Relaxed surfaces of WAl3 (C2/m)

Miller indices refer to the conventional cell with roughly a = 9.1 Å, b = 3.6 Å, c = 43.4 Å, beta = 91.5°. A slab's termination, or an adsorbate's site, needn't be the most stable one. Unless it was free, the lattice is the bulk crystal's, which may come from another functional.

A (001) slab with CO added as an adsorbate (108 Al, 1 C, 1 O and 36 W atoms), relaxed in r2SCAN with the first 72 atoms held:
146
Lattice="-5.483 4.561 0 -5.483 -4.561 0 0 0 57.208" pbc="T T F"
Al -9.138 -1.227 6.29
Al -5.483 -1.227 6.29
Al -1.828 -1.227 6.29
Al -5.483 -3.786 7.093
Al -7.311 0.775 7.093
Al -3.655 0.775 7.093
Al -7.311 -1.893 8.107
Al -3.655 -1.893 8.107
Al -5.483 2.668 8.107
Al -9.138 -0.049 9.086
Al -5.483 -0.049 9.086
Al -1.828 -0.049 9.086
W -5.483 -2.775 9.679
W -7.311 1.786 9.679
W -3.655 1.786 9.679
Al -7.311 -0.911 10.832
Al -3.655 -0.911 10.832
Al -5.483 3.65 10.832
Al -9.138 1.05 11.681
Al -5.483 1.05 11.681
Al -1.828 1.05 11.681
W -5.483 -1.665 12.704
W -7.311 2.896 12.704
W -3.655 2.896 12.704
Al -5.483 -4.335 13.471
Al -7.311 0.226 13.471
Al -3.655 0.226 13.471
Al -7.311 -2.412 14.386
Al -3.655 -2.412 14.386
Al -5.483 2.149 14.386
Al -9.138 -0.49 15.297
Al -5.483 -0.49 15.297
Al -1.828 -0.49 15.297
W -5.483 -3.172 16.05
W -7.311 1.389 16.05
W -3.655 1.389 16.05
Al -7.311 -1.323 17.091
Al -3.655 -1.323 17.091
Al -5.483 3.238 17.091
Al -9.138 0.64 17.947
Al -5.483 0.64 17.947
Al -1.828 0.64 17.947
W -5.483 -2.073 19.064
W -7.311 2.488 19.064
W -3.655 2.488 19.064
Al -7.311 -0.208 19.722
Al -3.655 -0.208 19.722
Al -5.483 4.353 19.722
Al -7.311 -2.895 20.662
Al -3.655 -2.895 20.662
Al -5.483 1.666 20.662
Al -9.138 -0.945 21.552
Al -5.483 -0.945 21.552
Al -1.828 -0.945 21.552
W -5.483 -3.601 22.437
W -7.311 0.96 22.437
W -3.655 0.96 22.437
Al -7.311 -1.695 23.321
Al -3.655 -1.695 23.321
Al -5.483 2.865 23.321
Al -9.138 0.257 24.207
Al -5.483 0.257 24.207
Al -1.828 0.257 24.207
Al -5.483 -2.436 25.155
Al -7.311 2.125 25.155
Al -3.655 2.125 25.155
W -7.311 -0.561 25.806
W -3.655 -0.561 25.806
W -5.483 4 25.806
Al -9.138 1.295 26.932
Al -5.483 1.295 26.932
Al -1.828 1.295 26.932
Al -9.138 -1.294 27.776
Al -5.483 -1.294 27.776
Al -1.828 -1.294 27.776
W -5.483 -3.999 28.901
W -7.31 0.562 28.901
W -3.655 0.562 28.901
Al -7.31 -2.124 29.553
Al -3.655 -2.124 29.553
Al -5.483 2.437 29.553
Al -9.138 -0.256 30.5
Al -5.483 -0.256 30.5
Al -1.827 -0.256 30.5
Al -5.482 -2.864 31.387
Al -7.31 1.697 31.387
Al -3.655 1.697 31.386
W -7.31 -0.958 32.27
W -3.655 -0.958 32.27
W -5.483 3.602 32.271
Al -9.138 0.948 33.157
Al -5.482 0.948 33.157
Al -1.827 0.948 33.157
Al -5.482 -1.662 34.046
Al -7.31 2.899 34.047
Al -3.654 2.899 34.046
Al -5.483 -4.35 34.988
Al -7.309 0.211 34.987
Al -3.655 0.211 34.986
W -7.31 -2.485 35.643
W -3.655 -2.484 35.644
W -5.481 2.078 35.645
Al -9.135 -0.635 36.763
Al -5.481 -0.637 36.764
Al -1.83 -0.636 36.765
Al -5.483 -3.233 37.617
Al -7.31 1.329 37.617
Al -3.651 1.328 37.616
W -7.309 -1.383 38.668
W -3.655 -1.385 38.67
W -5.481 3.177 38.664
Al -9.137 0.499 39.407
Al -5.483 0.494 39.408
Al -1.826 0.491 39.411
Al -5.479 -2.149 40.334
Al -7.311 2.412 40.332
Al -3.653 2.416 40.319
Al -7.313 -0.219 41.229
Al -3.658 -0.214 41.239
Al -5.473 4.344 41.231
W -7.312 -2.898 41.999
W -3.652 -2.892 42.047
W -5.477 1.664 42.001
Al -9.122 -1.07 43.029
Al -5.527 -1.053 43.035
Al -1.793 -1.043 43.014
Al -5.515 -3.656 43.899
Al -7.264 0.904 43.877
Al -3.65 0.901 43.884
W -3.669 -1.809 44.906
W -5.474 2.765 44.97
W -7.275 -1.826 45.051
Al -9.132 0.015 45.596
Al -1.825 0.013 45.633
Al -5.478 0.004 45.685
Al -7.352 1.862 46.529
Al -3.672 1.852 46.583
Al -5.369 -2.662 46.729
Al -7.436 -0.765 47.638
Al -3.534 -0.8 47.582
Al -5.515 3.551 47.626
Al -5.534 1.047 48.398
Al -1.918 1.195 48.422
C -5.476 -3.799 48.523
Al -8.88 1.297 48.662
O -4.746 -3.6 49.719

A (001) slab with CO added as an adsorbate (108 Al, 1 C, 1 O and 36 W atoms), relaxed in r2SCAN with the first 72 atoms held:
146
Lattice="-5.483 4.561 0 -5.483 -4.561 0 0 0 57.208" pbc="T T F"
Al -9.138 -1.227 6.29
Al -5.483 -1.227 6.29
Al -1.828 -1.227 6.29
Al -5.483 -3.786 7.093
Al -7.311 0.775 7.093
Al -3.655 0.775 7.093
Al -7.311 -1.893 8.107
Al -3.655 -1.893 8.107
Al -5.483 2.668 8.107
Al -9.138 -0.049 9.086
Al -5.483 -0.049 9.086
Al -1.828 -0.049 9.086
W -5.483 -2.775 9.679
W -7.311 1.786 9.679
W -3.655 1.786 9.679
Al -7.311 -0.911 10.832
Al -3.655 -0.911 10.832
Al -5.483 3.65 10.832
Al -9.138 1.05 11.681
Al -5.483 1.05 11.681
Al -1.828 1.05 11.681
W -5.483 -1.665 12.704
W -7.311 2.896 12.704
W -3.655 2.896 12.704
Al -5.483 -4.335 13.471
Al -7.311 0.226 13.471
Al -3.655 0.226 13.471
Al -7.311 -2.412 14.386
Al -3.655 -2.412 14.386
Al -5.483 2.149 14.386
Al -9.138 -0.49 15.297
Al -5.483 -0.49 15.297
Al -1.828 -0.49 15.297
W -5.483 -3.172 16.05
W -7.311 1.389 16.05
W -3.655 1.389 16.05
Al -7.311 -1.323 17.091
Al -3.655 -1.323 17.091
Al -5.483 3.238 17.091
Al -9.138 0.64 17.947
Al -5.483 0.64 17.947
Al -1.828 0.64 17.947
W -5.483 -2.073 19.064
W -7.311 2.488 19.064
W -3.655 2.488 19.064
Al -7.311 -0.208 19.722
Al -3.655 -0.208 19.722
Al -5.483 4.353 19.722
Al -7.311 -2.895 20.662
Al -3.655 -2.895 20.662
Al -5.483 1.666 20.662
Al -9.138 -0.945 21.552
Al -5.483 -0.945 21.552
Al -1.828 -0.945 21.552
W -5.483 -3.601 22.437
W -7.311 0.96 22.437
W -3.655 0.96 22.437
Al -7.311 -1.695 23.321
Al -3.655 -1.695 23.321
Al -5.483 2.865 23.321
Al -9.138 0.257 24.207
Al -5.483 0.257 24.207
Al -1.828 0.257 24.207
Al -5.483 -2.436 25.155
Al -7.311 2.125 25.155
Al -3.655 2.125 25.155
W -7.311 -0.561 25.806
W -3.655 -0.561 25.806
W -5.483 4 25.806
Al -9.138 1.295 26.932
Al -5.483 1.295 26.932
Al -1.828 1.295 26.932
Al -9.139 -1.294 27.776
Al -5.483 -1.294 27.776
Al -1.828 -1.294 27.776
W -5.483 -3.999 28.902
W -7.311 0.562 28.902
W -3.656 0.562 28.902
Al -7.311 -2.124 29.553
Al -3.656 -2.124 29.553
Al -5.483 2.437 29.553
Al -9.139 -0.256 30.501
Al -5.483 -0.256 30.501
Al -1.828 -0.256 30.501
Al -5.483 -2.864 31.387
Al -7.311 1.697 31.387
Al -3.656 1.697 31.387
W -7.311 -0.958 32.272
W -3.656 -0.958 32.272
W -5.484 3.603 32.272
Al -9.139 0.948 33.157
Al -5.483 0.947 33.157
Al -1.828 0.948 33.157
Al -5.484 -1.663 34.047
Al -7.311 2.898 34.047
Al -3.656 2.898 34.047
Al -5.484 -4.35 34.986
Al -7.311 0.211 34.987
Al -3.656 0.211 34.986
W -7.312 -2.484 35.647
W -3.656 -2.485 35.646
W -5.483 2.076 35.644
Al -9.14 -0.638 36.762
Al -5.482 -0.637 36.763
Al -1.828 -0.639 36.763
Al -5.483 -3.235 37.615
Al -7.309 1.326 37.618
Al -3.659 1.325 37.618
W -7.312 -1.387 38.658
W -3.657 -1.387 38.662
W -5.483 3.174 38.66
Al -9.14 0.494 39.409
Al -5.485 0.488 39.415
Al -1.828 0.489 39.411
Al -5.485 -2.153 40.322
Al -7.312 2.413 40.325
Al -3.657 2.409 40.319
Al -7.325 -0.221 41.232
Al -3.653 -0.22 41.246
Al -5.479 4.338 41.234
W -7.312 -2.895 42.001
W -3.658 -2.898 42.013
W -5.488 1.667 42
Al -9.163 -1.078 43.044
Al -5.511 -1.041 43.006
Al -1.791 -1.04 43.027
Al -5.503 -3.636 43.883
Al -7.327 0.923 43.863
Al -3.651 0.907 43.892
W -3.679 -1.719 44.884
W -7.301 -1.847 45.028
W -5.532 2.722 45.115
Al -9.171 -0.058 45.622
Al -5.515 0.029 45.589
Al -1.805 0.062 45.66
Al -7.532 1.823 46.512
Al -5.326 -2.679 46.607
Al -3.659 1.844 46.689
Al -7.219 -0.923 47.585
Al -3.533 -0.791 47.609
Al -5.605 3.728 47.718
Al -5.596 0.984 48.304
Al -1.68 1.216 48.419
C -7.89 2.352 48.452
Al -9.041 0.735 48.551
O -6.501 2.476 48.969

A (001) slab with CO added as an adsorbate (108 Al, 1 C, 1 O and 36 W atoms), relaxed in r2SCAN with the first 72 atoms held:
146
Lattice="-5.483 4.561 0 -5.483 -4.561 0 0 0 57.208" pbc="T T F"
Al -9.138 -1.227 6.29
Al -5.483 -1.227 6.29
Al -1.828 -1.227 6.29
Al -5.483 -3.786 7.093
Al -7.311 0.775 7.093
Al -3.655 0.775 7.093
Al -7.311 -1.893 8.107
Al -3.655 -1.893 8.107
Al -5.483 2.668 8.107
Al -9.138 -0.049 9.086
Al -5.483 -0.049 9.086
Al -1.828 -0.049 9.086
W -5.483 -2.775 9.679
W -7.311 1.786 9.679
W -3.655 1.786 9.679
Al -7.311 -0.911 10.832
Al -3.655 -0.911 10.832
Al -5.483 3.65 10.832
Al -9.138 1.05 11.681
Al -5.483 1.05 11.681
Al -1.828 1.05 11.681
W -5.483 -1.665 12.704
W -7.311 2.896 12.704
W -3.655 2.896 12.704
Al -5.483 -4.335 13.471
Al -7.311 0.226 13.471
Al -3.655 0.226 13.471
Al -7.311 -2.412 14.386
Al -3.655 -2.412 14.386
Al -5.483 2.149 14.386
Al -9.138 -0.49 15.297
Al -5.483 -0.49 15.297
Al -1.828 -0.49 15.297
W -5.483 -3.172 16.05
W -7.311 1.389 16.05
W -3.655 1.389 16.05
Al -7.311 -1.323 17.091
Al -3.655 -1.323 17.091
Al -5.483 3.238 17.091
Al -9.138 0.64 17.947
Al -5.483 0.64 17.947
Al -1.828 0.64 17.947
W -5.483 -2.073 19.064
W -7.311 2.488 19.064
W -3.655 2.488 19.064
Al -7.311 -0.208 19.722
Al -3.655 -0.208 19.722
Al -5.483 4.353 19.722
Al -7.311 -2.895 20.662
Al -3.655 -2.895 20.662
Al -5.483 1.666 20.662
Al -9.138 -0.945 21.552
Al -5.483 -0.945 21.552
Al -1.828 -0.945 21.552
W -5.483 -3.601 22.437
W -7.311 0.96 22.437
W -3.655 0.96 22.437
Al -7.311 -1.695 23.321
Al -3.655 -1.695 23.321
Al -5.483 2.865 23.321
Al -9.138 0.257 24.207
Al -5.483 0.257 24.207
Al -1.828 0.257 24.207
Al -5.483 -2.436 25.155
Al -7.311 2.125 25.155
Al -3.655 2.125 25.155
W -7.311 -0.561 25.806
W -3.655 -0.561 25.806
W -5.483 4 25.806
Al -9.138 1.295 26.932
Al -5.483 1.295 26.932
Al -1.828 1.295 26.932
Al -9.138 -1.294 27.776
Al -5.483 -1.294 27.776
Al -1.828 -1.294 27.776
W -5.483 -3.999 28.902
W -7.311 0.562 28.902
W -3.655 0.562 28.902
Al -7.311 -2.124 29.553
Al -3.655 -2.124 29.553
Al -5.483 2.437 29.553
Al -9.138 -0.256 30.5
Al -5.483 -0.256 30.5
Al -1.828 -0.256 30.5
Al -5.483 -2.864 31.387
Al -7.311 1.697 31.387
Al -3.656 1.697 31.387
W -7.311 -0.958 32.271
W -3.655 -0.958 32.271
W -5.483 3.603 32.271
Al -9.138 0.948 33.156
Al -5.483 0.948 33.156
Al -1.828 0.948 33.157
Al -5.483 -1.662 34.046
Al -7.311 2.899 34.046
Al -3.655 2.899 34.046
Al -5.483 -4.35 34.987
Al -7.31 0.211 34.987
Al -3.656 0.211 34.987
W -7.311 -2.484 35.645
W -3.655 -2.484 35.643
W -5.484 2.077 35.642
Al -9.139 -0.635 36.763
Al -5.482 -0.636 36.764
Al -1.828 -0.636 36.763
Al -5.479 -3.232 37.616
Al -7.31 1.328 37.617
Al -3.656 1.329 37.616
W -7.309 -1.384 38.667
W -3.653 -1.382 38.667
W -5.483 3.177 38.667
Al -9.138 0.493 39.41
Al -5.481 0.494 39.409
Al -1.826 0.5 39.404
Al -5.484 -2.147 40.33
Al -7.309 2.416 40.324
Al -3.651 2.41 40.329
Al -7.308 -0.216 41.239
Al -3.645 -0.219 41.232
Al -5.49 4.343 41.228
W -7.309 -2.89 42.045
W -3.653 -2.898 41.998
W -5.481 1.659 42.004
Al -1.828 -1.07 43.036
Al -9.174 -1.046 43.01
Al -5.437 -1.048 43.021
Al -5.457 -3.658 43.88
Al -7.304 0.896 43.884
Al -3.672 0.898 43.89
W -7.314 -1.786 44.887
W -3.644 -1.824 45.031
W -5.472 2.736 44.991
Al -9.144 0.02 45.621
Al -5.47 0.007 45.651
Al -1.804 0.007 45.665
Al -5.559 -2.661 46.582
Al -7.287 1.842 46.62
Al -3.592 1.896 46.597
Al -7.372 -0.818 47.566
Al -3.579 -0.79 47.615
Al -5.446 3.664 47.628
Al -5.438 1.07 48.381
Al -9.208 1.184 48.373
Al -1.716 1.133 48.484
C -0.634 -0.029 49.741
O -5.895 4.092 50.799

A (001) slab (108 Al and 36 W atoms), relaxed in r2SCAN with the first 72 atoms held:
144
Lattice="-5.483 4.561 0 -5.483 -4.561 0 0 0 57.208" pbc="T T F"
Al -9.138 -1.227 6.29
Al -5.483 -1.227 6.29
Al -1.828 -1.227 6.29
Al -5.483 -3.786 7.093
Al -7.311 0.775 7.093
Al -3.655 0.775 7.093
Al -7.311 -1.893 8.107
Al -3.655 -1.893 8.107
Al -5.483 2.668 8.107
Al -9.138 -0.049 9.086
Al -5.483 -0.049 9.086
Al -1.828 -0.049 9.086
W -5.483 -2.775 9.679
W -7.311 1.786 9.679
W -3.655 1.786 9.679
Al -7.311 -0.911 10.832
Al -3.655 -0.911 10.832
Al -5.483 3.65 10.832
Al -9.138 1.05 11.681
Al -5.483 1.05 11.681
Al -1.828 1.05 11.681
W -5.483 -1.665 12.704
W -7.311 2.896 12.704
W -3.655 2.896 12.704
Al -5.483 -4.335 13.471
Al -7.311 0.226 13.471
Al -3.655 0.226 13.471
Al -7.311 -2.412 14.386
Al -3.655 -2.412 14.386
Al -5.483 2.149 14.386
Al -9.138 -0.49 15.297
Al -5.483 -0.49 15.297
Al -1.828 -0.49 15.297
W -5.483 -3.172 16.05
W -7.311 1.389 16.05
W -3.655 1.389 16.05
Al -7.311 -1.323 17.091
Al -3.655 -1.323 17.091
Al -5.483 3.238 17.091
Al -9.138 0.64 17.947
Al -5.483 0.64 17.947
Al -1.828 0.64 17.947
W -5.483 -2.073 19.064
W -7.311 2.488 19.064
W -3.655 2.488 19.064
Al -7.311 -0.208 19.722
Al -3.655 -0.208 19.722
Al -5.483 4.353 19.722
Al -7.311 -2.895 20.662
Al -3.655 -2.895 20.662
Al -5.483 1.666 20.662
Al -9.138 -0.945 21.552
Al -5.483 -0.945 21.552
Al -1.828 -0.945 21.552
W -5.483 -3.601 22.437
W -7.311 0.96 22.437
W -3.655 0.96 22.437
Al -7.311 -1.695 23.321
Al -3.655 -1.695 23.321
Al -5.483 2.865 23.321
Al -9.138 0.257 24.207
Al -5.483 0.257 24.207
Al -1.828 0.257 24.207
Al -5.483 -2.436 25.155
Al -7.311 2.125 25.155
Al -3.655 2.125 25.155
W -7.311 -0.561 25.806
W -3.655 -0.561 25.806
W -5.483 4 25.806
Al -9.138 1.295 26.932
Al -5.483 1.295 26.932
Al -1.828 1.295 26.932
Al -9.138 -1.297 27.776
Al -5.483 -1.297 27.776
Al -1.828 -1.297 27.776
W -5.483 -4.006 28.901
W -7.311 0.555 28.901
W -3.655 0.555 28.901
Al -7.311 -2.133 29.553
Al -3.655 -2.133 29.553
Al -5.483 2.428 29.553
Al -9.138 -0.266 30.5
Al -5.483 -0.266 30.5
Al -1.827 -0.266 30.5
Al -5.483 -2.876 31.386
Al -7.311 1.685 31.386
Al -3.655 1.685 31.386
W -7.311 -0.973 32.271
W -3.655 -0.973 32.271
W -5.483 3.588 32.271
Al -9.138 0.931 33.157
Al -5.483 0.931 33.157
Al -1.827 0.931 33.157
Al -5.483 -1.682 34.047
Al -7.311 2.879 34.047
Al -3.655 2.879 34.047
Al -5.483 -4.37 34.987
Al -7.31 0.191 34.987
Al -3.655 0.191 34.987
W -7.31 -2.507 35.644
W -3.655 -2.507 35.644
W -5.483 2.054 35.644
Al -9.137 -0.662 36.763
Al -5.482 -0.662 36.763
Al -1.827 -0.662 36.763
Al -5.482 -3.26 37.617
Al -7.309 1.301 37.618
Al -3.654 1.301 37.618
W -7.309 -1.414 38.661
W -3.654 -1.414 38.66
W -5.481 3.147 38.66
Al -9.137 0.463 39.412
Al -5.481 0.463 39.413
Al -1.826 0.463 39.412
Al -5.482 -2.176 40.325
Al -7.309 2.384 40.324
Al -3.653 2.386 40.326
Al -7.309 -0.255 41.239
Al -3.653 -0.254 41.238
Al -5.482 4.306 41.238
W -7.309 -2.926 42.007
W -3.653 -2.927 42.006
W -5.482 1.634 42.006
Al -9.137 -1.08 43.029
Al -5.481 -1.081 43.028
Al -1.825 -1.082 43.028
Al -5.48 -3.682 43.877
Al -7.309 0.88 43.879
Al -3.654 0.879 43.878
W -7.308 -1.819 45.027
W -3.654 -1.818 45.026
W -5.48 2.744 45.027
Al -9.135 0.016 45.628
Al -5.481 0.016 45.626
Al -1.826 0.016 45.622
Al -5.48 -2.703 46.6
Al -7.308 1.865 46.603
Al -3.654 1.86 46.602
Al -7.308 -0.801 47.614
Al -3.653 -0.806 47.611
Al -5.482 3.757 47.612
Al -9.138 1.193 48.408
Al -5.48 1.194 48.408
Al -1.826 1.195 48.41
